Relaxed structures: R-3c InF3(0001) on I-42d SiO2(101)

2 cells of InF3(0001) on 2 of SiO2(101), with [11-20] along [010]; the film is strained by −0.2% and −3.9% in the plane and +2.5% along its normal. The learned potential PET-MAD placed the film on the substrate, for up to three pairs of terminations. DFT then relaxed up to 6 Å on each side of the interface, with the rest of the substrate held and the rest of the film rigid, and the same atoms of each slab alone.

The interface (48 F, 16 In, 40 O and 20 Si atoms), relaxed in r2SCAN+rVV10:
124
Lattice="4.8856 0 0 0 8.7825 0 0 0 53.76" pbc="T T F"
O 2.975 2.514 6.909
Si 2.403 2.222 8.301
O 1.163 1.141 8.478
O 3.547 5.538 8.51
Si 4.617 6.591 8.963
O 4.251 8.094 8.998
O 1.742 3.575 9.086
O 1.177 6.148 9.335
O 3.536 1.757 9.447
Si 4.835 0.843 9.457
Si 2.328 4.968 9.476
O 0.502 0.658 10.968
O 2.955 5.136 10.955
Si 0 0.629 12.502
Si 2.443 5.02 12.502
O 1.221 3.969 12.572
O 3.664 8.36 12.572
O 4.359 2.066 13.01
O 1.916 6.458 13.01
O 1.221 0.164 13.448
O 3.664 4.555 13.448
Si 0 3.504 13.517
Si 2.443 7.895 13.517
O 0.527 3.425 15.04
O 2.97 7.816 15.04
O 3.664 2.295 16.632
Si 0 3.347 16.562
O 1.221 6.687 16.632
Si 2.443 7.738 16.562
O 1.916 0.393 17.07
O 4.359 4.784 17.07
O 1.221 2.882 17.508
O 3.664 7.273 17.508
Si 2.443 1.831 17.577
Si 0 6.222 17.577
O 2.97 1.752 19.1
O 0.527 6.143 19.1
Si 2.443 1.673 20.622
Si 0 6.065 20.622
O 1.221 0.622 20.692
O 3.664 5.013 20.692
O 1.916 3.111 21.13
O 4.359 7.502 21.13
Si 0.003 0.159 21.643
O 3.666 1.207 21.561
Si 2.443 4.546 21.645
O 1.227 5.604 21.558
O 0.549 0.11 23.157
O 2.953 4.449 23.164
Si 4.884 0.034 24.677
Si 2.398 4.371 24.684
O 3.657 7.759 24.669
O 1.151 3.359 24.752
O 1.893 5.842 25.138
O 4.34 1.446 25.209
O 3.604 3.922 25.641
Si 2.441 7.273 25.604
O 1.216 8.318 25.623
Si 4.849 2.892 25.765
F 3.017 7.167 27.07
O 0.478 2.832 27.264
F 3.104 4.224 28.971
In 4.74 2.951 29.148
F 4.364 0.818 29.194
F 2.034 7.346 29.394
F 0.618 4.9 29.532
F 1.712 2.033 29.725
In 1.105 0.139 30.271
In 2.387 5.479 30.399
F 4.105 2.649 31.259
F 4.427 8.271 31.486
F 4.091 5.595 31.605
F 1.762 4.061 31.815
F 1.809 6.94 31.81
F 1.887 0.844 32.018
In 2.68 2.546 32.872
In 0.105 6.911 32.971
F 3.352 1.075 34.188
F 0.961 2.576 34.196
F 3.393 3.982 34.191
F 0.909 5.466 34.188
F 3.404 6.968 34.196
F 0.95 8.373 34.191
In 0.148 4.01 35.458
In 2.591 8.401 35.458
F 1.783 1.052 36.723
F 4.276 2.554 36.731
F 1.802 4.036 36.712
F 4.226 5.443 36.723
F 1.833 6.945 36.731
F 4.244 8.428 36.712
In 0.149 1.079 37.99
In 2.591 5.47 37.99
F 3.404 1.113 39.262
F 0.95 2.518 39.256
F 3.352 4.002 39.254
F 0.961 5.504 39.262
F 3.393 6.91 39.256
F 0.909 8.394 39.254
In 2.591 2.546 40.524
In 0.148 6.938 40.524
F 1.833 1.09 41.796
F 4.244 2.572 41.778
F 1.783 3.979 41.789
F 4.276 5.482 41.796
F 1.802 6.964 41.778
F 4.226 8.37 41.789
In 2.56 8.402 43.027
In 0.171 4.023 43.072
F 1.092 5.605 44.081
F 1.031 2.494 44.209
F 3.353 3.926 44.273
F 0.909 8.372 44.292
F 3.367 7.001 44.381
F 3.382 0.958 44.464
In 2.417 2.771 45.805
In 2.155 6 45.857
In 4.604 0.011 45.98
F 0.996 4.203 46.215
F 1.399 1.088 46.553
F 0.55 6.992 46.67
F 3.33 4.586 46.755
F 3.023 7.733 46.795
F 3.884 1.797 46.855

The strained slab of R-3c InF3(0001) alone (48 F and 16 In atoms), relaxed in r2SCAN+rVV10:
64
Lattice="4.8856 0 0 0 8.7825 0 0 0 32" pbc="T T F"
F 3.644 4.687 7.133
F 4.484 7.563 7.209
F 1.414 2.296 7.338
F 2.077 8.236 7.303
F 1.225 5.408 7.438
F 3.931 1.872 7.723
In 2.916 6.455 7.992
In 0.504 0.497 8.081
In 0.214 3.728 8.215
F 4.235 5.601 9.497
F 1.827 3.975 9.598
F 1.687 1.06 9.741
F 1.835 6.958 9.722
F 4.27 8.357 9.652
F 4.381 2.828 9.972
In 2.562 2.531 10.917
In 0.156 6.929 10.956
F 3.334 1.08 12.198
F 0.944 2.581 12.205
F 3.375 3.987 12.2
F 0.891 5.471 12.198
F 3.386 6.973 12.205
F 0.932 8.378 12.2
In 0.131 4.015 13.468
In 2.573 8.406 13.468
F 1.765 1.056 14.733
F 4.258 2.559 14.74
F 1.784 4.041 14.722
F 4.208 5.448 14.733
F 1.816 6.95 14.74
F 4.227 8.432 14.722
In 0.131 1.083 16
In 2.574 5.475 16
F 3.386 1.118 17.271
F 0.932 2.523 17.266
F 3.334 4.007 17.264
F 0.944 5.509 17.271
F 3.375 6.915 17.266
F 0.891 8.398 17.264
In 2.573 2.551 18.534
In 0.131 6.942 18.534
F 1.816 1.095 19.806
F 4.227 2.577 19.788
F 1.765 3.984 19.799
F 4.258 5.486 19.806
F 1.784 6.968 19.788
F 4.208 8.375 19.799
In 2.542 8.407 21.037
In 0.153 4.028 21.081
F 1.075 5.61 22.09
F 1.013 2.499 22.219
F 3.336 3.931 22.283
F 0.891 8.377 22.302
F 3.349 7.006 22.391
F 3.364 0.963 22.474
In 2.399 2.776 23.814
In 2.137 6.005 23.866
In 4.586 0.016 23.99
F 0.978 4.207 24.225
F 1.381 1.093 24.563
F 0.532 6.997 24.68
F 3.313 4.591 24.765
F 3.005 7.738 24.804
F 3.866 1.801 24.865

The interface (48 F, 16 In, 40 O and 20 Si atoms), relaxed in r2SCAN+rVV10:
124
Lattice="4.8856 0 0 0 8.7825 0 0 0 53.76" pbc="T T F"
O 3.471 1.872 6.772
O 1.541 0.352 8.078
Si 2.915 1.296 8.062
O 3.87 0.234 8.947
Si 0.502 8.67 9.144
O 2.584 2.355 9.326
O 0.56 7.13 9.66
O 0.92 0.89 10.752
Si 2.225 2.09 10.83
O 3.503 5.454 10.838
Si 4.727 6.505 10.99
O 1.783 3.451 11.558
O 3.39 1.501 11.782
O 1.043 5.884 11.849
O 4.137 7.806 11.772
Si 2.345 4.954 11.876
Si 4.64 0.529 11.962
O 0.527 0.708 13.357
O 2.97 5.099 13.357
Si 0 0.629 14.879
O 1.221 3.969 14.949
Si 2.443 5.02 14.879
O 3.664 8.36 14.949
O 4.359 2.066 15.387
O 1.916 6.458 15.387
O 1.221 0.164 15.825
O 3.664 4.555 15.825
Si 0 3.504 15.894
Si 2.443 7.895 15.894
O 0.527 3.425 17.417
O 2.97 7.816 17.417
Si 0 3.347 18.939
Si 2.443 7.738 18.939
O 3.664 2.295 19.009
O 1.221 6.687 19.009
O 1.916 0.393 19.447
O 4.359 4.784 19.447
O 1.221 2.882 19.885
O 3.664 7.273 19.885
Si 2.443 1.831 19.954
Si 0 6.222 19.954
O 2.97 1.752 21.477
O 0.527 6.143 21.477
O 3.481 5.169 22.855
Si 4.795 6.102 22.954
Si 2.599 1.696 23.07
O 1.49 0.556 23.376
O 4.377 7.596 23.375
O 2.063 3.118 23.623
O 3.946 1.35 23.881
O 1.045 5.512 23.933
Si 2.419 4.658 23.961
Si 0.093 0.132 24.087
O 3.135 4.94 25.391
O 0.217 8.568 25.651
O 2.036 6.983 26.641
Si 2.365 5.407 26.75
O 1.173 4.361 26.947
Si 1.208 8.344 26.911
O 1.956 0.944 27.171
In 1.329 2.674 28.023
F 3.378 5.265 27.993
F 0.282 7.988 28.195
F 3.117 2.824 29.116
F 2.728 7.915 29.314
F 0.485 1.499 29.537
F 0.69 4.143 29.517
In 1.263 8.565 30.425
In 3.844 4.06 30.556
F 2.132 1.201 31.714
F 2.16 4.223 31.719
F 4.514 5.622 31.71
F 4.519 8.576 31.674
F 1.94 7.089 31.78
F 4.564 2.717 31.926
In 3.72 1.178 33.025
In 1.271 5.596 33.022
F 0.467 1.235 34.285
F 2.922 2.641 34.28
F 0.52 4.125 34.278
F 2.91 5.627 34.285
F 0.479 7.032 34.28
F 2.962 8.516 34.278
In 1.28 2.669 35.548
In 3.723 7.06 35.548
F 2.038 1.213 36.82
F 4.513 2.695 36.802
F 2.089 4.102 36.813
F 4.481 5.604 36.82
F 2.07 7.086 36.802
F 4.532 8.493 36.813
In 3.723 4.129 38.08
In 1.28 8.52 38.08
F 0.479 1.177 39.346
F 2.962 2.661 39.344
F 2.922 5.569 39.346
F 0.52 7.053 39.344
F 0.467 4.163 39.351
F 2.91 8.554 39.351
In 3.723 1.205 40.613
In 1.28 5.596 40.613
F 2.07 1.231 41.868
F 4.532 2.638 41.879
F 2.038 4.141 41.886
F 4.513 5.623 41.868
F 2.089 7.029 41.879
F 4.481 8.532 41.886
In 3.754 7.061 43.116
In 1.258 2.682 43.161
F 0.336 4.264 44.17
F 0.398 1.153 44.298
F 2.961 2.585 44.362
F 0.52 7.031 44.382
F 2.947 5.66 44.471
F 2.933 8.399 44.554
In 3.898 1.43 45.894
In 4.159 4.659 45.946
In 1.711 7.452 46.069
F 0.433 2.862 46.305
F 0.029 8.53 46.643
F 2.984 3.245 46.845
F 0.878 5.651 46.759
F 2.431 0.456 46.945
F 3.291 6.392 46.884
